Orthorhombic YCsBr4 from first principles

YCsBr4 was modelled from YTlBr4 (Cmmm; itself a randomly generated crystal) by replacing Tl by Cs.

We optimised the atoms and lattice with plane-wave PBEsol in GPAW, keeping the symmetry. We then ran G0W0@LDA (ABINIT) and r2SCAN (GPAW) on the result. For comparison we relaxed it with the machine-learned potential PET-OMAD-S.

The G0W0@LDA gap is rough, as its k-mesh is coarse. The formation energy's elemental references include the Br2 molecule.

Orthorhombic, Cmmm (No. 65), with a = 10.864 Å, b = 11.062 Å, c = 4.288 Å
Br 4g (0.2511, 0, 0), 4j (0, 0.3317, 1/2)
Y 2b (0, 1/2, 0)
Cs 2d (0, 0, 1/2)

Y has 6 Br at 2.70 to 2.84 Å.

At 0 K, PBEsol finds a vibration that is very soft or unstable.

Band gap (eV): PBEsol gives 3.32, G0W0@LDA gives 5.98, r2SCAN gives 3.88
Formation energy (eV/atom): PBEsol gives −1.993, PET-OMAD-S gives −1.967
Volume per atom (Å³): PBEsol gives 42.95, PET-OMAD-S gives 42.90
Highest TO phonon at Γ (cm⁻¹): PBEsol gives 216, PET-OMAD-S gives 217

In PBEsol the gap is direct; the valence edge is mainly Br p; the conduction edge is mainly Y d. BLYP in the program VASP disagrees on the volume per atom, giving 48.80 Å³. mBJ in the program VASP has no result, as it failed a test of convergence.

Computing times, on virtual CPUs of a shared server
Method | k-points | One run
PBEsol (GPAW) | 3×3×6 | 73 s on 2 CPUs
r2SCAN (GPAW) | 3×3×6 | 1.9 min on 6 CPUs
B3LYP (VASP) | 2×2×3 | not given
G0W0@LDA (ABINIT) | 2×2×3 | not given
PET-OMAD-S | n/a | under 1 s on 1 CPU
One run is the wall time to compute the 6-atom cell from scratch, at fixed geometry with those k-points, plus any analysis of its bands, orbitals and charges, which differs between methods.